Relaxed structures: Pm-3m HoRh(100) on Fm-3m NbN(100)

4 cells of HoRh(100) on 5 of NbN(100), with [001] along [01-3]; the film is strained by +3.2% and +3.2% in the plane and −2.8% along its normal. The learned potential PET-MAD placed the film on the substrate, for up to three pairs of terminations. DFT then relaxed up to 6 Å on each side of the interface, with the rest of the substrate held and the rest of the film rigid, and the same atoms of each slab alone.

The interface (16 Ho, 30 N, 30 Nb and 16 Rh atoms), relaxed in r2SCAN+rVV10:
92
Lattice="3.1143 6.2286 0 -6.2286 3.1143 0 0 0 38.4" pbc="T T F"
N -6.221 3.116 6.974
N -3.106 3.116 6.974
N 0.008 3.116 6.974
N -3.106 6.23 6.974
N 0.008 6.23 6.974
Nb -1.551 1.558 7.25
Nb -4.666 4.672 7.25
Nb -1.551 4.672 7.25
Nb 1.563 4.672 7.25
Nb -1.551 7.786 7.25
Nb 0.001 0.001 9.172
Nb -3.113 3.116 9.172
Nb 0.001 3.116 9.172
Nb -3.114 6.23 9.172
Nb 0.001 6.23 9.172
N -1.556 1.559 9.36
N -4.67 4.673 9.36
N -1.556 4.673 9.36
N 1.558 4.673 9.36
N -1.556 7.788 9.36
N 0 0 11.525
Nb -1.557 1.557 11.525
N -3.114 3.114 11.525
N 0 3.114 11.525
Nb -4.671 4.671 11.525
Nb -1.557 4.671 11.525
Nb 1.557 4.671 11.525
N -3.114 6.229 11.525
N 0 6.229 11.525
Nb -1.557 7.786 11.525
Nb -2.916 3.135 13.658
Nb -0.197 3.1 13.658
N -4.671 4.673 13.685
Nb -0.002 6.241 13.667
Nb -3.133 6.428 13.658
Nb -3.097 9.146 13.658
N -1.502 1.405 13.76
N 1.399 4.625 13.759
N -1.606 4.831 13.761
N -1.404 7.843 13.764
N -0.035 0.139 15.851
Nb -1.586 1.708 15.939
N -3.253 3.082 15.851
N 0.139 3.149 15.851
Nb -1.53 4.527 15.941
Nb 1.704 4.701 15.938
N -3.085 6.09 15.851
N -0.001 6.231 15.937
Nb -1.708 7.758 15.944
Nb -4.673 4.669 15.976
Nb -0.123 3.041 18.002
Nb -2.993 3.193 18.003
Nb -3.189 6.354 18.002
Nb -3.038 9.222 18.003
Nb -0.003 6.229 18.063
N -1.543 1.502 18.179
N -4.673 4.675 18.188
N -1.575 4.73 18.184
N 1.5 4.658 18.179
N -1.5 7.804 18.183
Rh -1.172 0.869 20.159
Rh 0.866 4.288 20.16
Rh -1.945 5.367 20.163
Rh -0.865 8.176 20.162
Ho -4.672 4.674 20.779
Ho -1.557 3.118 21.523
Ho -3.115 7.79 21.523
Ho 0.001 6.232 21.802
Rh -0.732 0.803 23.191
Rh -3.911 2.386 23.191
Rh 0.798 3.852 23.191
Rh -2.381 5.436 23.192
Ho -1.556 3.12 24.765
Ho -4.67 4.677 24.765
Ho 0.001 6.234 24.765
Ho -3.113 7.791 24.765
Rh -0.777 0.784 26.405
Rh -3.892 2.341 26.405
Rh 0.78 3.898 26.405
Rh -2.334 5.455 26.405
Ho -1.552 3.121 28.069
Ho -4.666 4.678 28.069
Ho 0.005 6.236 28.069
Ho -3.109 7.793 28.069
Rh -0.779 0.78 29.823
Rh -3.893 2.337 29.823
Rh 0.778 3.894 29.823
Rh -2.336 5.451 29.823
Ho -1.555 3.114 31.341
Ho -4.669 4.671 31.341
Ho 0.003 6.228 31.341
Ho -3.112 7.785 31.341

The strained slab of Pm-3m HoRh(100) alone (16 Ho and 16 Rh atoms), relaxed in r2SCAN+rVV10:
32
Lattice="3.1143 6.2286 0 -6.2286 3.1143 0 0 0 25.6" pbc="T T F"
Rh -0.759 0.82 7.476
Rh -3.874 2.378 7.476
Rh 0.798 3.935 7.476
Rh -2.317 5.492 7.476
Ho -1.538 3.156 8.493
Ho -4.652 4.713 8.493
Ho 0.019 6.271 8.493
Ho -3.095 7.828 8.493
Rh -0.759 0.821 10.31
Rh -3.874 2.378 10.31
Rh 0.798 3.935 10.31
Rh -2.317 5.492 10.31
Ho -1.538 3.157 11.787
Ho -4.652 4.714 11.787
Ho 0.019 6.271 11.787
Ho -3.095 7.828 11.787
Rh -0.759 0.821 13.428
Rh -3.873 2.378 13.428
Rh 0.798 3.935 13.428
Rh -2.316 5.492 13.428
Ho -1.534 3.158 15.091
Ho -4.648 4.715 15.091
Ho 0.023 6.272 15.091
Ho -3.091 7.83 15.091
Rh -0.761 0.817 16.845
Rh -3.875 2.374 16.845
Rh 0.796 3.931 16.845
Rh -2.318 5.488 16.845
Ho -1.536 3.151 18.363
Ho -4.651 4.708 18.363
Ho 0.021 6.265 18.363
Ho -3.094 7.822 18.363

The interface (16 Ho, 30 N, 30 Nb and 16 Rh atoms), relaxed in r2SCAN+rVV10:
92
Lattice="3.1143 6.2286 0 -6.2286 3.1143 0 0 0 38.4" pbc="T T F"
N -6.221 3.116 6.695
N -3.106 3.116 6.695
N 0.008 3.116 6.695
N -3.106 6.23 6.695
N 0.008 6.23 6.695
Nb -1.551 1.558 6.971
Nb -4.666 4.672 6.971
Nb -1.551 4.672 6.971
Nb 1.563 4.672 6.971
Nb -1.551 7.786 6.971
Nb 0.001 0.001 8.893
Nb -3.113 3.116 8.893
Nb 0.001 3.116 8.893
Nb -3.114 6.23 8.893
Nb 0.001 6.23 8.893
N -1.556 1.559 9.081
N -4.67 4.673 9.081
N -1.556 4.673 9.081
N 1.558 4.673 9.081
N -1.556 7.788 9.081
N 0 0 11.246
Nb -1.557 1.557 11.246
N -3.114 3.114 11.246
N 0 3.114 11.246
Nb -4.671 4.671 11.246
Nb -1.557 4.671 11.246
Nb 1.557 4.671 11.246
N -3.114 6.229 11.246
N 0 6.229 11.246
Nb -1.557 7.786 11.246
Nb 0.055 3.111 13.386
Nb -3.124 3.314 13.371
Nb -3.097 6.016 13.372
Nb 0.204 6.25 13.368
Nb 2.905 6.22 13.373
N -1.554 7.783 13.362
N -1.591 1.714 13.509
N 1.627 4.533 13.518
N -4.804 4.603 13.52
N -1.395 4.708 13.507
N -3.087 2.995 15.559
N -6.101 3.135 15.559
N -0.112 6.209 15.555
N -3.128 6.35 15.555
Nb -1.54 1.452 15.745
N 0.01 3.114 15.679
Nb -1.657 4.662 15.742
Nb -1.551 7.787 15.701
Nb -4.556 4.681 15.758
Nb 1.554 4.781 15.758
Nb -3.065 3.263 17.72
Nb -3.145 6.082 17.717
Nb 0.153 6.184 17.717
Nb 2.972 6.264 17.721
Nb 0.018 3.11 17.791
N -1.547 7.782 17.751
N -1.618 1.63 18.025
N -4.737 4.597 18.034
N 1.637 4.594 18.036
N -1.472 4.738 18.025
Ho -2.144 1.808 20.368
Ho -4.917 4.072 20.374
Ho 2.161 4.417 20.372
Ho -1.299 5.265 20.365
Rh 0.031 3.112 22.026
Rh -1.523 7.79 22.103
Rh -3.086 4.666 22.258
Rh 1.622 6.244 22.257
Ho -2.288 2.345 23.723
Ho -5.408 3.896 23.731
Ho -0.722 5.453 23.712
Ho -3.846 7.003 23.721
Rh 0.047 3.117 25.371
Rh -3.067 4.674 25.371
Rh 1.604 6.231 25.371
Rh -1.51 7.788 25.371
Ho -2.288 2.338 27.011
Ho -5.403 3.895 27.011
Ho -0.731 5.452 27.011
Ho -3.845 7.009 27.011
Rh 0.046 3.115 28.611
Rh -3.069 4.672 28.611
Rh 1.603 6.229 28.611
Rh -1.512 7.786 28.611
Ho -2.292 2.331 30.366
Ho -5.406 3.888 30.366
Ho -0.735 5.445 30.366
Ho -3.849 7.002 30.366
Rh 0.042 3.108 31.563
Rh -3.072 4.665 31.563
Rh 1.6 6.222 31.563
Rh -1.515 7.779 31.563

The strained slab of Pm-3m HoRh(100) alone (16 Ho and 16 Rh atoms), relaxed in r2SCAN+rVV10:
32
Lattice="3.1143 6.2286 0 -6.2286 3.1143 0 0 0 25.6" pbc="T T F"
Ho -2.075 2.333 7.268
Ho -5.19 3.89 7.268
Ho -0.518 5.447 7.268
Ho -3.633 7.005 7.268
Rh 0.259 3.112 8.731
Rh -2.855 4.669 8.731
Rh 1.816 6.226 8.731
Rh -1.298 7.783 8.731
Ho -2.076 2.334 10.548
Ho -5.191 3.891 10.548
Ho -0.519 5.449 10.548
Ho -3.633 7.006 10.548
Rh 0.259 3.113 12.168
Rh -2.855 4.67 12.168
Rh 1.816 6.227 12.168
Rh -1.298 7.784 12.168
Ho -2.077 2.334 13.808
Ho -5.191 3.891 13.808
Ho -0.52 5.449 13.808
Ho -3.634 7.006 13.808
Rh 0.257 3.111 15.408
Rh -2.857 4.668 15.408
Rh 1.814 6.226 15.408
Rh -1.3 7.783 15.408
Ho -2.08 2.327 17.163
Ho -5.194 3.884 17.163
Ho -0.523 5.441 17.163
Ho -3.637 6.999 17.163
Rh 0.254 3.104 18.36
Rh -2.861 4.661 18.36
Rh 1.811 6.218 18.36
Rh -1.303 7.775 18.36
